Relaxed structures: P21/m HfSe3(001) on Fd-3m C(111)

3 cells of HfSe3(001) on 11 of C(111), with [110] along [2-31]; the film is strained by +4.2% and −3.6% in the plane and −0.1% along its normal. The learned potential PET-MAD placed the film on the substrate, for up to three pairs of terminations. DFT then relaxed up to 6 Å on each side of the interface, with the rest of the substrate held and the rest of the film rigid, and the same atoms of each slab alone.

The interface (154 C, 11 H, 18 Hf and 54 Se atoms), relaxed in r2SCAN+rVV10:
237
Lattice="-1.2582 6.5379 0 -8.8076 -2.1793 0 0 0 53.76" pbc="T T F"
H -7.548 -1.453 6.51
H -8.806 0.726 6.51
H -6.29 0.726 6.51
H -3.773 0.726 6.51
H -1.257 0.726 6.51
H -7.548 2.905 6.51
H -5.031 2.905 6.51
H -2.515 2.905 6.51
H -6.29 5.085 6.51
H -3.773 5.085 6.51
H -1.257 5.085 6.51
C -7.549 -1.453 7.61
C -8.807 0.726 7.61
C -6.291 0.726 7.61
C -3.774 0.726 7.61
C -1.258 0.726 7.61
C -7.549 2.905 7.61
C -5.032 2.905 7.61
C -2.516 2.905 7.61
C -6.291 5.085 7.61
C -3.774 5.085 7.61
C -1.258 5.085 7.61
C -8.807 -0.727 8.094
C -6.29 -0.727 8.094
C -3.774 -0.727 8.094
C -7.549 1.452 8.094
C -5.032 1.452 8.094
C -2.516 1.452 8.094
C -8.807 3.631 8.094
C -6.29 3.631 8.094
C -3.774 3.631 8.094
C -1.258 3.631 8.094
C -2.516 5.811 8.094
C -8.807 -0.727 9.636
C -6.291 -0.727 9.636
C -3.775 -0.727 9.636
C -7.549 1.452 9.636
C -5.033 1.452 9.636
C -2.516 1.452 9.636
C -8.807 3.632 9.636
C -6.291 3.632 9.636
C -3.775 3.632 9.636
C -1.258 3.632 9.636
C -2.516 5.811 9.636
C -7.549 -0.001 10.149
C -5.033 -0.001 10.149
C -2.516 -0.001 10.149
C 0 0 10.149
C -8.807 2.179 10.149
C -6.291 2.179 10.149
C -3.774 2.179 10.149
C -1.258 2.179 10.149
C -7.549 4.358 10.149
C -5.033 4.358 10.149
C -2.516 4.358 10.149
C -7.549 0 11.686
C -5.033 0 11.686
C -2.517 0 11.686
C 0 0 11.686
C -8.808 2.179 11.686
C -6.291 2.179 11.686
C -3.775 2.179 11.686
C -1.258 2.179 11.686
C -7.549 4.359 11.686
C -5.033 4.359 11.686
C -2.517 4.359 11.686
C -7.549 -1.453 12.2
C -8.808 0.726 12.2
C -6.291 0.726 12.2
C -3.775 0.726 12.2
C -1.258 0.726 12.2
C -7.549 2.906 12.2
C -5.033 2.906 12.2
C -2.517 2.906 12.2
C -6.291 5.085 12.2
C -3.775 5.085 12.2
C -1.258 5.085 12.2
C -7.549 -1.453 13.741
C -8.808 0.726 13.741
C -6.291 0.726 13.741
C -3.775 0.726 13.741
C -1.258 0.726 13.741
C -7.549 2.906 13.741
C -5.033 2.906 13.741
C -2.517 2.906 13.741
C -6.291 5.085 13.741
C -3.775 5.085 13.741
C -1.258 5.085 13.741
C -8.808 -0.726 14.255
C -6.291 -0.726 14.255
C -3.775 -0.726 14.255
C -7.549 1.453 14.255
C -5.033 1.453 14.255
C -2.517 1.453 14.255
C -8.808 3.632 14.255
C -6.291 3.632 14.255
C -3.775 3.632 14.255
C -1.258 3.632 14.255
C -2.517 5.812 14.255
C -8.808 -0.726 15.796
C -6.291 -0.726 15.796
C -3.775 -0.726 15.796
C -7.549 1.453 15.796
C -5.033 1.453 15.796
C -2.517 1.453 15.796
C -8.808 3.632 15.796
C -6.291 3.632 15.796
C -3.775 3.632 15.796
C -1.258 3.632 15.796
C -2.517 5.812 15.796
C -7.549 0 16.309
C -5.033 0 16.309
C -2.517 0 16.309
C 0 0 16.309
C -8.808 2.179 16.309
C -6.291 2.179 16.309
C -3.775 2.179 16.309
C -1.258 2.179 16.309
C -7.549 4.359 16.309
C -5.033 4.359 16.309
C -2.517 4.359 16.309
C -6.298 2.183 17.849
C -7.546 0.004 17.852
C -5.033 0.004 17.853
C -2.517 0.008 17.863
C -8.806 2.173 17.856
C -3.782 2.189 17.861
C -1.258 2.173 17.865
C -7.549 4.361 17.851
C -5.032 4.367 17.853
C -2.52 4.357 17.855
C -1.257 6.53 17.859
C -7.543 -1.452 18.342
C -8.804 0.717 18.364
C -6.291 0.736 18.359
C -3.783 0.739 18.357
C -1.251 0.718 18.377
C -7.552 2.904 18.352
C -5.05 2.919 18.364
C -2.517 2.905 18.366
C -6.284 5.092 18.357
C -3.777 5.094 18.356
C -1.262 5.069 18.358
C -7.525 -1.469 19.904
C -8.778 0.717 19.942
C -3.767 0.761 19.93
C -7.575 2.9 19.916
C -5.045 2.94 19.95
C -6.301 5.117 19.947
C -3.785 5.077 19.939
C -6.311 0.738 19.962
C -1.265 0.722 20.013
C -2.536 2.895 19.968
C -1.244 5.074 19.957
C -6.294 -0.717 20.328
C -8.812 3.635 20.335
C -8.761 -0.745 20.398
C -3.769 -0.681 20.367
C -7.55 1.464 20.423
C -5.056 1.487 20.387
C -2.523 1.459 20.381
C -3.795 3.646 20.389
C -1.244 3.59 20.389
C -6.337 3.654 20.383
C -2.524 5.771 20.39
Se -6.909 3.807 22.327
Se -8.165 -0.855 22.362
Se -5.141 1.727 22.431
Se -1.125 3.344 22.439
Se -3.579 -0.147 22.476
Se -2.631 5.245 22.486
Hf -7.533 1.476 23.514
Hf -1.314 0.842 24.042
Hf -4.916 4.228 23.951
Se -5.664 -0.418 24.891
Se -9.387 3.324 24.899
Se -3.123 2.539 24.95
Se -8.738 0.091 25.781
Se -6.295 2.832 25.755
Se -3.764 5.791 25.861
Hf -4.379 1.087 26.864
Hf -1.863 3.993 26.864
Hf -8.154 4.719 26.864
Se -6.441 0.481 28.474
Se -2.305 1.672 28.455
Se -8.596 2.398 28.455
Se -3.925 3.387 28.474
Se -6.079 5.304 28.455
Se -1.409 6.292 28.474
Se -8.842 -0.025 31.684
Se -4.176 0.958 31.72
Se -6.326 2.881 31.684
Se -1.66 3.864 31.72
Se -7.951 4.591 31.72
Se -3.809 5.787 31.684
Hf -2.094 1.555 33.303
Hf -8.386 2.281 33.303
Hf -5.869 5.187 33.303
Se -6.502 0.466 34.323
Se -3.985 3.372 34.323
Se -1.469 6.277 34.323
Se -3.356 0.103 35.246
Se -0.84 3.009 35.246
Se -7.131 3.735 35.246
Hf -7.76 -0.987 36.267
Hf -5.243 1.919 36.267
Hf -2.727 4.824 36.267
Se -5.685 -0.402 37.858
Se -1.015 0.586 37.877
Se -7.306 1.312 37.877
Se -3.169 2.503 37.858
Se -9.46 3.23 37.858
Se -4.789 4.218 37.877
Se -7.557 -1.116 41.124
Se -3.415 0.08 41.087
Se -5.04 1.79 41.124
Se -0.899 2.986 41.087
Se -7.19 3.712 41.087
Se -2.524 4.696 41.124
Hf -5.475 -0.52 42.706
Hf -2.959 2.386 42.706
Hf -9.25 3.113 42.706
Se -1.077 0.568 43.731
Se -7.368 1.294 43.731
Se -4.852 4.2 43.731
Se -4.217 0.931 44.646
Se -1.7 3.836 44.646
Se -7.992 4.563 44.646
Hf -8.621 -0.162 45.685
Hf -6.105 2.744 45.685
Hf -3.588 5.65 45.685
Se -6.469 0.512 47.249
Se -3.953 3.417 47.249
Se -1.436 6.323 47.249
Se -1.96 1.333 47.264
Se -8.251 2.059 47.264
Se -5.735 4.965 47.264

The strained slab of P21/m HfSe3(001) alone (18 Hf and 54 Se atoms), relaxed in r2SCAN+rVV10:
72
Lattice="-1.2582 6.5379 0 -8.8076 -2.1793 0 0 0 38.4" pbc="T T F"
Se -7.876 -0.743 6.715
Se -3.418 -0.003 6.725
Se -5.36 2.163 6.715
Se -0.902 2.903 6.726
Se -7.193 3.63 6.725
Se -2.844 5.069 6.714
Hf -1.242 0.714 8.312
Hf -7.533 1.441 8.312
Hf -5.016 4.346 8.312
Se -5.647 -0.375 9.336
Se -3.13 2.531 9.336
Se -9.421 3.257 9.336
Se -8.791 -0.012 10.256
Se -6.275 2.894 10.256
Se -3.759 5.8 10.256
Hf -4.389 1.078 11.279
Hf -1.872 3.984 11.279
Hf -8.163 4.71 11.279
Se -6.451 0.472 12.889
Se -2.314 1.663 12.87
Se -8.605 2.389 12.87
Se -3.935 3.377 12.889
Se -6.089 5.295 12.87
Se -1.418 6.283 12.889
Se -8.852 -0.034 16.099
Se -4.186 0.949 16.135
Se -6.335 2.872 16.099
Se -1.669 3.855 16.135
Se -7.96 4.582 16.135
Se -3.819 5.777 16.099
Hf -2.104 1.546 17.718
Hf -8.395 2.272 17.718
Hf -5.879 5.178 17.718
Se -6.511 0.457 18.738
Se -3.995 3.363 18.738
Se -1.478 6.269 18.738
Se -3.365 0.094 19.661
Se -0.849 3 19.661
Se -7.14 3.726 19.661
Hf -7.769 -0.996 20.682
Hf -5.253 1.91 20.682
Hf -2.736 4.815 20.682
Se -5.695 -0.411 22.273
Se -1.024 0.577 22.292
Se -7.315 1.303 22.292
Se -3.178 2.494 22.273
Se -9.47 3.221 22.273
Se -4.799 4.209 22.292
Se -7.566 -1.125 25.538
Se -3.425 0.071 25.502
Se -5.05 1.781 25.538
Se -0.908 2.977 25.502
Se -7.199 3.703 25.502
Se -2.534 4.687 25.538
Hf -5.484 -0.529 27.121
Hf -2.968 2.377 27.121
Hf -9.259 3.104 27.121
Se -1.086 0.559 28.146
Se -7.378 1.285 28.146
Se -4.861 4.191 28.146
Se -4.226 0.922 29.061
Se -1.71 3.827 29.061
Se -8.001 4.554 29.061
Hf -8.631 -0.171 30.1
Hf -6.114 2.735 30.1
Hf -3.598 5.641 30.1
Se -6.479 0.502 31.664
Se -1.97 1.324 31.679
Se -8.261 2.05 31.679
Se -3.962 3.408 31.664
Se -5.745 4.956 31.679
Se -1.446 6.314 31.664
